Relaxed structures from a DFT study of F on C's site next to P on C's site in SiC (P63mc)

They can include metastable forms and reference structures, such as a clean host or a free molecule. Learned potentials proposed many of the starting structures, and made any amorphous part.

A periodic cell (C198FPSi200, charge +2), relaxed in HSE06:
400
Lattice="15.3642 0 0 -7.6821 13.3058 0 0 0 20.1129" pbc="T T T"
C 6.114 10.66 1.844
C 3.078 0.009 1.865
C 6.141 0.001 1.885
C 9.21 0.004 1.883
C 12.278 0.008 1.876
C 15.346 0.017 1.86
C 1.535 2.663 1.883
C 4.606 2.66 1.886
C 7.678 2.663 1.884
C 10.749 2.665 1.882
C 13.82 2.67 1.879
C -3.076 5.329 1.883
C 0 5.323 1.883
C 3.072 5.322 1.884
C 6.141 5.315 1.873
C 9.217 5.318 1.87
C -4.604 7.993 1.875
C -1.536 7.985 1.884
C 1.534 7.985 1.882
C 4.598 7.987 1.868
C 7.677 7.976 1.863
C -3.078 10.646 1.889
C -0.007 10.647 1.885
C 3.06 10.65 1.877
C -6.153 10.659 1.87
Si 7.641 9.771 2.404
Si -6.155 12.464 2.446
Si -0.009 1.79 2.498
Si 3.071 1.775 2.511
Si 6.143 1.774 2.512
Si 9.214 1.777 2.51
Si 12.284 1.782 2.504
Si -1.539 4.443 2.508
Si 1.536 4.436 2.511
Si 4.605 4.432 2.51
Si 7.68 4.435 2.503
Si 10.755 4.437 2.506
Si -3.068 7.099 2.508
Si 0.002 7.095 2.507
Si 3.067 7.095 2.505
Si 6.122 7.085 2.469
Si 9.237 7.086 2.466
Si -4.611 9.761 2.487
Si -1.537 9.756 2.512
Si 1.527 9.758 2.506
Si 4.589 9.76 2.488
Si -3.075 12.422 2.508
Si -0.005 12.42 2.511
Si 3.062 12.424 2.505
Si 6.129 12.432 2.485
C 7.619 9.785 4.282
C -6.17 12.47 4.335
C -0.012 1.793 4.394
C 3.068 1.757 4.413
C 6.143 1.771 4.407
C 9.214 1.778 4.405
C 12.285 1.785 4.399
C -1.539 4.447 4.402
C 1.541 4.43 4.406
C 4.611 4.429 4.408
C 7.683 4.438 4.402
C 10.755 4.442 4.403
C -3.072 7.11 4.405
C 0.006 7.091 4.4
C 3.074 7.093 4.402
C 6.126 7.089 4.369
C 9.246 7.091 4.36
C -4.647 9.782 4.44
C -1.547 9.754 4.407
C 1.525 9.754 4.4
C 4.584 9.759 4.388
C -3.08 12.414 4.406
C -0.007 12.417 4.406
C 3.061 12.423 4.401
C 6.126 12.433 4.387
Si 9.141 10.695 4.687
Si 7.686 7.994 4.756
Si 9.208 0.004 5.026
Si 12.268 0.017 5.017
Si 15.331 0.034 4.994
Si 4.605 2.649 5.026
Si -1.547 2.677 5.019
Si 1.536 2.657 5.026
Si 7.679 2.659 5.025
Si 10.75 2.666 5.023
Si -3.073 5.329 5.027
Si 0.006 5.319 5.024
Si 3.076 5.318 5.027
Si 6.148 5.314 5.018
Si 9.221 5.316 5.017
Si -4.601 7.986 5.034
Si -1.522 7.978 5.024
Si 1.537 7.98 5.022
Si 4.598 7.989 5.013
Si -0.005 10.644 5.027
Si -3.064 10.654 5.039
Si 3.049 10.65 5.018
Si 6.089 10.666 4.983
Si -4.615 13.284 5.025
Si -1.539 13.304 5.028
F 8.617 10.98 6.405
C 9.207 0.004 6.914
C 12.263 0.03 6.908
C 15.316 0.054 6.897
C 1.542 2.634 6.913
C 4.592 2.623 6.914
C -1.544 2.683 6.907
C 7.68 2.66 6.914
C 10.757 2.664 6.91
C -3.059 5.321 6.915
C 0.018 5.306 6.912
C 3.084 5.313 6.915
C 6.143 5.311 6.914
C 9.251 5.301 6.913
C -4.496 7.961 6.922
C -1.472 7.956 6.909
C 1.545 7.972 6.909
C 4.585 7.987 6.909
P 7.823 8.142 6.916
C -2.993 10.61 6.921
C 0.016 10.636 6.914
C 3.045 10.647 6.909
C 6.041 10.704 6.893
C -4.66 13.18 6.923
C -1.542 13.294 6.916
Si 7.673 0.887 7.546
Si 10.734 0.903 7.544
Si 13.785 0.936 7.545
Si 0.008 3.538 7.544
Si 3.072 3.534 7.545
Si 6.132 3.517 7.547
Si 9.23 3.528 7.546
Si 12.289 3.556 7.546
Si -1.51 6.19 7.547
Si 1.546 6.199 7.545
Si -2.961 8.837 7.549
Si 0.03 8.863 7.547
Si 3.046 8.872 7.546
Si 1.525 11.538 7.546
Si 4.525 11.583 7.545
Si 4.589 0.836 7.55
Si 1.531 0.862 7.553
Si 7.711 6.048 7.618
Si 4.609 6.207 7.555
Si 10.784 6.199 7.565
Si 5.964 8.994 7.623
Si -1.497 11.527 7.554
Si 7.433 11.679 7.558
Si 9.657 9.103 7.732
Si -4.504 11.392 7.661
C 1.544 0.877 9.438
C 4.61 0.878 9.438
C 7.681 0.887 9.436
C 10.752 0.891 9.435
C 13.826 0.888 9.433
C 0.006 3.542 9.434
C 3.076 3.543 9.435
C 6.145 3.544 9.436
C 9.222 3.547 9.437
C 12.294 3.547 9.436
C -1.525 6.203 9.438
C 1.544 6.206 9.435
C 4.616 6.211 9.443
C -3.049 8.865 9.444
C 0.013 8.868 9.438
C 3.076 8.872 9.436
C -1.52 11.528 9.443
C 1.54 11.534 9.436
C 4.605 11.541 9.434
C 7.7 11.52 9.389
C 7.691 6.191 9.472
C 10.766 6.207 9.452
C 6.131 8.885 9.472
C 9.272 8.873 9.531
C -4.57 11.532 9.512
Si 0.006 0.015 10.059
Si 3.086 0.007 10.086
Si 9.218 0.002 10.062
Si 12.285 0.01 10.065
Si -1.533 2.665 10.063
Si 1.541 2.659 10.061
Si 4.61 2.656 10.061
Si 7.684 2.659 10.063
Si 10.758 2.662 10.064
Si -3.058 5.317 10.068
Si 0.01 5.316 10.062
Si 3.075 5.317 10.062
Si 6.14 5.311 10.08
Si 9.237 5.311 10.085
Si -4.564 7.965 10.114
Si -1.513 7.973 10.07
Si 1.542 7.978 10.065
Si 4.596 7.978 10.084
Si 7.694 7.982 10.067
Si -3.034 10.633 10.098
Si 0.013 10.641 10.067
Si 3.069 10.646 10.065
Si -6.117 10.654 10.106
Si 6.135 10.654 10.077
Si -1.531 13.303 10.065
C 6.149 -0.001 11.946
C 9.22 0.001 11.943
C 12.292 0.003 11.944
C -1.533 2.661 11.943
C 1.541 2.658 11.943
C 4.612 2.659 11.944
C 7.685 2.661 11.944
C 10.758 2.663 11.945
C 0.007 5.319 11.944
C 3.078 5.32 11.945
C 1.543 7.981 11.946
C 7.687 7.985 11.945
C 0.007 10.642 11.948
C 3.076 10.645 11.944
C 6.152 10.654 11.947
C -7.68 13.302 11.937
C 3.077 0.004 11.96
C -3.064 5.32 11.95
C 6.148 5.32 11.953
C 9.227 5.32 11.958
C -4.589 7.978 11.977
C -1.525 7.979 11.952
C 4.61 7.982 11.955
C -3.058 10.638 11.967
C -6.147 10.656 11.968
Si 0.003 1.776 12.572
Si 3.077 1.777 12.582
Si 6.149 1.773 12.576
Si 9.221 1.774 12.575
Si 12.293 1.777 12.576
Si -1.529 4.434 12.578
Si 1.541 4.433 12.575
Si 4.61 4.432 12.579
Si 7.686 4.432 12.581
Si 10.764 4.433 12.583
Si -3.055 7.089 12.594
Si 0.009 7.092 12.579
Si 3.074 7.092 12.581
Si 6.148 7.094 12.58
Si 9.226 7.095 12.585
Si -4.6 9.758 12.59
Si -1.523 9.751 12.589
Si 1.541 9.755 12.578
Si 4.609 9.76 12.577
Si 7.683 9.759 12.584
Si -6.143 12.429 12.59
Si -3.066 12.419 12.585
Si 0.004 12.418 12.577
Si 3.073 12.421 12.575
Si 6.145 12.427 12.579
C 0.002 1.774 14.461
C 3.075 1.777 14.468
C 6.147 1.774 14.465
C 9.22 1.775 14.464
C 12.293 1.776 14.463
C -1.532 4.435 14.466
C 1.539 4.435 14.464
C 4.611 4.435 14.466
C 7.685 4.435 14.467
C 10.76 4.436 14.469
C -3.065 7.095 14.476
C 0.005 7.095 14.467
C 3.074 7.095 14.467
C 6.148 7.097 14.466
C 9.221 7.098 14.469
C -4.607 9.76 14.473
C -1.531 9.755 14.473
C 1.539 9.756 14.465
C 4.611 9.76 14.463
C 7.682 9.758 14.467
C -6.145 12.424 14.472
C -3.07 12.419 14.47
C 0.002 12.418 14.465
C 3.073 12.42 14.462
C 6.147 12.422 14.464
Si 0 0.004 15.087
Si 3.076 0.004 15.089
Si 6.149 0.001 15.087
Si 9.219 0.001 15.085
Si 12.29 0.003 15.083
Si -1.535 2.663 15.084
Si 1.538 2.663 15.085
Si 4.611 2.662 15.087
Si 7.684 2.661 15.086
Si 10.756 2.662 15.086
Si -3.068 5.321 15.091
Si 0.003 5.322 15.088
Si 3.074 5.321 15.087
Si 6.147 5.321 15.085
Si 9.222 5.321 15.087
Si -4.605 7.983 15.089
Si -1.529 7.982 15.093
Si 1.539 7.983 15.088
Si 4.61 7.984 15.084
Si 7.683 7.984 15.087
Si -6.145 10.648 15.088
Si -3.068 10.645 15.089
Si 0.004 10.645 15.089
Si 3.073 10.646 15.083
Si 6.145 10.648 15.084
C -0.002 0.004 16.969
C 3.074 0.003 16.971
C 6.146 0.001 16.971
C 9.217 0.002 16.969
C 12.288 0.004 16.965
C -1.537 2.664 16.968
C 1.536 2.663 16.969
C 4.609 2.663 16.97
C 7.682 2.662 16.97
C 10.755 2.663 16.97
C -3.071 5.323 16.974
C 0.001 5.323 16.972
C 3.072 5.323 16.971
C 6.145 5.322 16.969
C 9.22 5.323 16.97
C -4.608 7.985 16.972
C -1.534 7.984 16.975
C 1.536 7.984 16.971
C 4.608 7.985 16.967
C 7.682 7.985 16.969
C -6.146 10.647 16.97
C -3.071 10.646 16.972
C 0 10.646 16.973
C 3.07 10.647 16.966
C 6.143 10.648 16.967
Si 1.536 0.891 17.593
Si 4.611 0.89 17.595
Si 7.681 0.888 17.598
Si 10.752 0.89 17.595
Si 13.823 0.892 17.591
Si 0 3.55 17.597
Si 3.073 3.549 17.597
Si 6.145 3.548 17.595
Si 9.218 3.548 17.595
Si 12.29 3.55 17.597
Si -1.535 6.21 17.6
Si 1.537 6.21 17.598
Si 4.608 6.21 17.594
Si 7.681 6.208 17.591
Si 10.756 6.21 17.596
Si -3.07 8.872 17.596
Si 0.001 8.872 17.6
Si 3.071 8.873 17.593
Si 6.143 8.872 17.589
Si 9.219 8.872 17.591
Si -4.607 11.534 17.592
Si -1.536 11.534 17.599
Si 1.534 11.535 17.596
Si 4.603 11.537 17.587
Si 7.68 11.536 17.589
C 1.534 0.891 19.485
C 4.611 0.891 19.485
C 7.679 0.889 19.49
C 10.748 0.892 19.487
C 13.818 0.894 19.481
C -0.002 3.55 19.49
C 3.072 3.549 19.49
C 6.143 3.547 19.487
C 9.215 3.548 19.486
C 12.287 3.552 19.489
C -1.537 6.211 19.492
C 1.536 6.211 19.49
C 4.607 6.21 19.486
C 7.68 6.206 19.481
C 10.753 6.213 19.489
C -3.071 8.874 19.488
C -0.001 8.873 19.492
C 3.068 8.875 19.484
C 6.141 8.873 19.48
C 9.217 8.873 19.485
C -4.609 11.536 19.484
C -1.54 11.534 19.493
C 1.53 11.536 19.488
C 4.596 11.54 19.475
C 7.676 11.537 19.481
Si 3.076 0.008 20.093
Si 6.144 0.003 20.108
Si 9.213 0.003 20.107
Si 12.282 0.007 20.099
Si 15.354 0.011 20.087
Si 1.535 2.664 20.106
Si 4.607 2.662 20.108
Si 7.679 2.662 20.107
Si 10.751 2.664 20.106
Si 13.823 2.667 20.104
Si -3.074 5.325 20.107
Si 0 5.323 20.108
Si 3.071 5.323 20.107
Si 6.142 5.319 20.097
Si 9.217 5.319 20.096
Si -4.606 7.989 20.095
Si -1.535 7.985 20.108
Si 1.535 7.985 20.106
Si 4.602 7.986 20.093
Si 7.678 7.979 20.083
Si -3.074 10.647 20.104
Si -0.003 10.646 20.109
Si 3.064 10.649 20.1
Si -6.146 10.652 20.083
Si 6.128 10.654 20.076

A periodic cell (C198FPSi200, charge +1, net moment 1 μB), relaxed in HSE06:
400
Lattice="15.3642 0 0 -7.6821 13.3058 0 0 0 20.1129" pbc="T T T"
Si 0.001 5.322 -0.002
C 3.089 0.011 1.846
C 15.346 0.016 1.845
C 7.68 7.966 1.843
C 6.115 10.66 1.829
C 6.147 0 1.881
C 9.216 0.001 1.884
C 12.284 0.005 1.877
C -1.539 2.665 1.882
C 1.538 2.659 1.885
C 4.61 2.659 1.885
C 7.682 2.66 1.883
C 10.753 2.662 1.882
C -3.071 5.322 1.882
C 0.003 5.32 1.885
C 3.075 5.32 1.886
C 6.145 5.312 1.872
C 9.221 5.313 1.866
C -4.597 7.978 1.851
C -1.531 7.982 1.881
C 1.538 7.983 1.883
C 4.602 7.986 1.87
C -3.061 10.647 1.863
C 0.001 10.645 1.883
C 3.067 10.647 1.879
C -6.143 10.653 1.853
Si 7.639 9.76 2.377
Si -6.147 12.472 2.418
Si -0.005 1.78 2.506
Si 3.076 1.772 2.511
Si 6.147 1.772 2.512
Si 9.218 1.774 2.511
Si 12.29 1.777 2.509
Si -1.535 4.436 2.512
Si 1.539 4.432 2.515
Si 4.609 4.43 2.512
Si 7.684 4.433 2.503
Si 10.759 4.433 2.507
Si -3.064 7.094 2.505
Si 0.005 7.093 2.51
Si 3.071 7.094 2.51
Si 6.128 7.083 2.469
Si 9.241 7.084 2.458
Si -4.583 9.746 2.45
Si -1.53 9.755 2.507
Si 1.535 9.757 2.51
Si 4.6 9.76 2.495
Si -3.071 12.42 2.498
Si 0 12.418 2.512
Si 3.069 12.421 2.509
Si 6.138 12.426 2.487
C 7.625 9.771 4.229
C 9.249 7.088 4.349
C -6.153 12.475 4.277
C -0.004 1.773 4.404
C 3.074 1.753 4.412
C 6.147 1.77 4.405
C 9.219 1.775 4.405
C 12.291 1.778 4.401
C -1.535 4.437 4.405
C 1.543 4.425 4.409
C 4.614 4.427 4.409
C 7.687 4.435 4.401
C 10.759 4.437 4.402
C -3.069 7.102 4.401
C 0.008 7.089 4.402
C 3.079 7.093 4.406
C 6.132 7.087 4.368
C -4.605 9.76 4.353
C -1.537 9.753 4.401
C 1.536 9.754 4.403
C 4.604 9.761 4.397
C -3.074 12.413 4.394
C -0.001 12.416 4.405
C 3.07 12.42 4.404
C 6.139 12.424 4.386
Si 9.182 10.675 4.564
Si 7.693 8 4.753
Si 9.215 0.001 5.027
Si 12.284 0.007 5.022
Si 1.539 2.647 5.031
Si 4.607 2.646 5.028
Si -1.538 2.664 5.026
Si 7.683 2.657 5.025
Si 10.756 2.661 5.024
Si -3.069 5.325 5.027
Si 0.007 5.315 5.027
Si 3.078 5.315 5.029
Si 6.152 5.315 5.019
Si 9.224 5.317 5.015
Si -4.6 7.994 5.019
Si -1.523 7.978 5.023
Si 1.54 7.979 5.024
Si 4.607 7.99 5.019
Si -3.066 10.649 5.022
Si 0.001 10.642 5.027
Si 3.065 10.648 5.025
Si 6.13 10.659 4.999
Si -4.618 13.273 5.019
Si -1.537 13.301 5.025
Si 7.674 13.304 5.008
F 8.926 10.811 6.158
C 9.213 0.003 6.914
C 12.277 0.021 6.91
C 1.542 2.628 6.919
C 4.593 2.621 6.915
C -1.536 2.665 6.913
C 7.682 2.659 6.914
C 10.761 2.659 6.911
C -3.063 5.322 6.915
C 0.015 5.305 6.914
C 3.083 5.311 6.917
C 6.143 5.309 6.914
C 9.25 5.299 6.91
C -4.528 7.986 6.911
C -1.486 7.962 6.909
C 1.542 7.973 6.911
C 4.586 7.986 6.915
P 7.83 8.149 6.919
C -3.016 10.623 6.907
C 0.015 10.638 6.914
C 3.063 10.647 6.914
C 6.099 10.699 6.909
C -4.658 13.174 6.923
C -1.54 13.296 6.913
C 7.666 13.3 6.912
Si 4.581 0.828 7.545
Si 7.675 0.884 7.544
Si 10.746 0.895 7.544
Si 13.817 0.897 7.545
Si 0.009 3.532 7.545
Si 3.07 3.53 7.545
Si 6.131 3.516 7.546
Si 9.233 3.528 7.544
Si 12.295 3.55 7.545
Si -1.516 6.195 7.544
Si 1.544 6.2 7.545
Si -2.989 8.852 7.539
Si 0.022 8.865 7.545
Si 3.048 8.872 7.546
Si -1.513 11.527 7.544
Si 1.533 11.535 7.545
Si 4.571 11.573 7.546
Si 1.532 0.843 7.556
Si 7.711 6.059 7.611
Si 4.609 6.207 7.556
Si 10.775 6.218 7.555
Si 5.975 8.993 7.627
Si -4.565 11.369 7.676
Si 7.541 11.605 7.695
Si 9.632 9.179 7.751
C 1.53 0.877 9.45
C 4.602 0.88 9.437
C 7.677 0.888 9.435
C 10.75 0.893 9.436
C 13.82 0.898 9.44
C 0.002 3.546 9.437
C 3.072 3.545 9.437
C 6.142 3.546 9.436
C 9.219 3.551 9.436
C 12.289 3.554 9.437
C -1.531 6.208 9.437
C 1.54 6.208 9.436
C 4.613 6.214 9.444
C 10.757 6.22 9.447
C -3.06 8.872 9.44
C 0.006 8.87 9.437
C 3.069 8.873 9.439
C -1.534 11.529 9.438
C 1.532 11.535 9.437
C 4.593 11.542 9.441
C 7.685 6.198 9.47
C 6.123 8.898 9.485
C 9.252 8.894 9.546
C -4.594 11.542 9.53
C 7.637 11.558 9.546
Si -0.018 0.03 10.106
Si 3.074 0.011 10.091
Si 9.215 0.003 10.059
Si 12.285 0.01 10.065
Si -1.539 2.67 10.062
Si 1.535 2.658 10.062
Si 4.606 2.656 10.058
Si 7.681 2.661 10.059
Si 10.756 2.664 10.061
Si -3.068 5.326 10.062
Si 0.004 5.32 10.06
Si 3.072 5.319 10.061
Si 6.138 5.315 10.076
Si 9.232 5.319 10.079
Si -4.581 7.982 10.109
Si -1.525 7.98 10.065
Si 1.536 7.981 10.063
Si 4.593 7.983 10.086
Si 7.685 7.994 10.07
Si -3.055 10.641 10.095
Si 0.001 10.644 10.062
Si 3.062 10.649 10.064
Si -6.151 10.675 10.138
Si 6.109 10.668 10.124
Si -1.539 13.303 10.06
C 6.144 0.001 11.944
C 9.216 0.003 11.943
C 12.289 0.005 11.948
C -1.537 2.667 11.947
C 1.536 2.664 11.948
C 4.609 2.661 11.943
C 7.682 2.663 11.943
C 10.755 2.665 11.945
C -3.07 5.326 11.947
C 0.002 5.323 11.944
C 3.073 5.322 11.945
C -1.531 7.983 11.949
C 1.537 7.983 11.946
C 0 10.644 11.946
C 3.069 10.646 11.948
C -0.003 0.017 11.978
C 3.071 0.01 11.969
C 6.144 5.322 11.953
C 9.223 5.324 11.955
C -4.595 7.983 11.978
C 4.603 7.983 11.96
C 7.679 7.988 11.952
C -3.065 10.641 11.969
C 6.131 10.648 11.988
C -6.151 10.659 12
Si -0.001 1.789 12.589
Si 3.072 1.782 12.584
Si 6.145 1.775 12.573
Si 9.218 1.776 12.573
Si 12.291 1.78 12.575
Si -1.535 4.439 12.575
Si 1.537 4.437 12.575
Si 4.607 4.434 12.577
Si 7.683 4.435 12.577
Si 10.76 4.437 12.579
Si -3.062 7.094 12.59
Si 0.003 7.095 12.576
Si 3.068 7.093 12.581
Si 6.143 7.097 12.582
Si 9.221 7.099 12.583
Si -4.605 9.762 12.598
Si -1.53 9.755 12.586
Si 1.534 9.758 12.576
Si 4.597 9.757 12.594
Si 7.675 9.761 12.598
Si -6.148 12.436 12.604
Si -3.072 12.422 12.584
Si -0.001 12.42 12.573
Si 3.069 12.422 12.575
Si 6.14 12.43 12.593
C -0.001 1.784 14.475
C 3.072 1.781 14.471
C 6.145 1.776 14.463
C 9.218 1.776 14.463
C 12.291 1.779 14.464
C -1.535 4.439 14.465
C 1.536 4.438 14.465
C 4.608 4.437 14.465
C 7.682 4.436 14.465
C 10.757 4.438 14.466
C -3.067 7.096 14.474
C 0.002 7.096 14.466
C 3.07 7.095 14.468
C 6.144 7.097 14.468
C 9.218 7.099 14.469
C -4.607 9.76 14.479
C -1.533 9.756 14.472
C 1.535 9.757 14.465
C 4.602 9.757 14.476
C 7.678 9.758 14.479
C -6.147 12.428 14.484
C -3.072 12.422 14.471
C 0 12.42 14.463
C 3.071 12.421 14.464
C 6.143 12.425 14.476
Si -0.003 0.009 15.092
Si 3.075 0.007 15.091
Si 6.147 0.002 15.084
Si 9.217 0.002 15.084
Si 12.287 0.006 15.086
Si -1.538 2.668 15.088
Si 1.537 2.668 15.09
Si 4.61 2.664 15.086
Si 7.682 2.662 15.083
Si 10.755 2.663 15.085
Si -3.07 5.323 15.089
Si 0.001 5.324 15.087
Si 3.072 5.322 15.087
Si 6.144 5.322 15.084
Si 9.219 5.322 15.084
Si -4.606 7.984 15.088
Si -1.532 7.983 15.09
Si 1.535 7.984 15.087
Si 4.605 7.982 15.088
Si 7.68 7.983 15.089
Si -6.147 10.649 15.09
Si -3.069 10.647 15.089
Si 0.001 10.646 15.087
Si 3.067 10.647 15.087
Si 6.14 10.648 15.09
C -0.003 0.006 16.973
C 3.075 0.005 16.972
C 6.148 0.002 16.968
C 9.217 0.002 16.969
C 12.286 0.005 16.966
C -1.538 2.666 16.971
C 1.537 2.666 16.973
C 4.61 2.664 16.969
C 7.682 2.662 16.968
C 10.754 2.663 16.969
C -3.071 5.323 16.972
C 0.001 5.324 16.972
C 3.072 5.323 16.972
C 6.144 5.321 16.967
C 9.219 5.321 16.966
C -4.607 7.983 16.97
C -1.533 7.983 16.973
C 1.536 7.984 16.971
C 4.606 7.983 16.97
C 7.681 7.982 16.969
C -6.146 10.647 16.971
C -3.069 10.647 16.97
C 0.001 10.646 16.971
C 3.067 10.647 16.968
C 6.141 10.648 16.97
Si 1.536 0.892 17.594
Si 4.614 0.891 17.592
Si 7.682 0.889 17.596
Si 10.751 0.89 17.596
Si 13.821 0.893 17.592
Si 3.074 3.55 17.6
Si 6.146 3.548 17.595
Si 9.218 3.547 17.593
Si 12.29 3.55 17.599
Si -0.001 3.55 17.6
Si -1.535 6.21 17.599
Si 1.537 6.21 17.6
Si 4.608 6.209 17.596
Si 7.681 6.205 17.588
Si 10.756 6.207 17.592
Si -3.069 8.872 17.592
Si 0.001 8.872 17.599
Si 3.07 8.873 17.595
Si 6.142 8.871 17.589
Si 9.219 8.871 17.588
Si -4.606 11.535 17.588
Si -1.533 11.535 17.594
Si 1.534 11.535 17.598
Si 4.601 11.538 17.588
Si 7.68 11.536 17.588
C 1.537 0.891 19.482
C 4.617 0.892 19.479
C 7.683 0.888 19.488
C 10.75 0.89 19.487
C 13.818 0.894 19.479
C 0 3.549 19.491
C 3.074 3.548 19.492
C 6.146 3.546 19.486
C 9.218 3.545 19.484
C 12.289 3.55 19.49
C -1.535 6.209 19.491
C 1.537 6.21 19.492
C 4.609 6.209 19.488
C 7.682 6.2 19.475
C 10.756 6.206 19.481
C -3.067 8.872 19.48
C 0.002 8.872 19.49
C 3.07 8.874 19.486
C 6.142 8.871 19.476
C 9.22 8.869 19.476
C -4.603 11.535 19.476
C -1.532 11.536 19.484
C 1.533 11.535 19.489
C 4.596 11.54 19.472
C 7.678 11.536 19.476
Si 3.083 0.009 20.083
Si 6.148 0.002 20.106
Si 9.217 0.002 20.109
Si 12.284 0.005 20.101
Si 15.354 0.01 20.081
Si -1.539 2.664 20.108
Si 1.537 2.662 20.109
Si 4.61 2.661 20.109
Si 7.682 2.66 20.107
Si 10.753 2.662 20.108
Si -3.072 5.322 20.107
Si 3.073 5.322 20.111
Si 6.145 5.317 20.098
Si 9.219 5.315 20.094
Si -4.602 7.981 20.082
Si -1.533 7.983 20.106
Si 1.537 7.984 20.109
Si 4.604 7.985 20.096
Si 7.68 7.973 20.073
Si -6.142 10.649 20.074
Si -3.065 10.648 20.091
Si 0.001 10.646 20.108
Si 3.068 10.648 20.104
Si 6.128 10.654 20.07
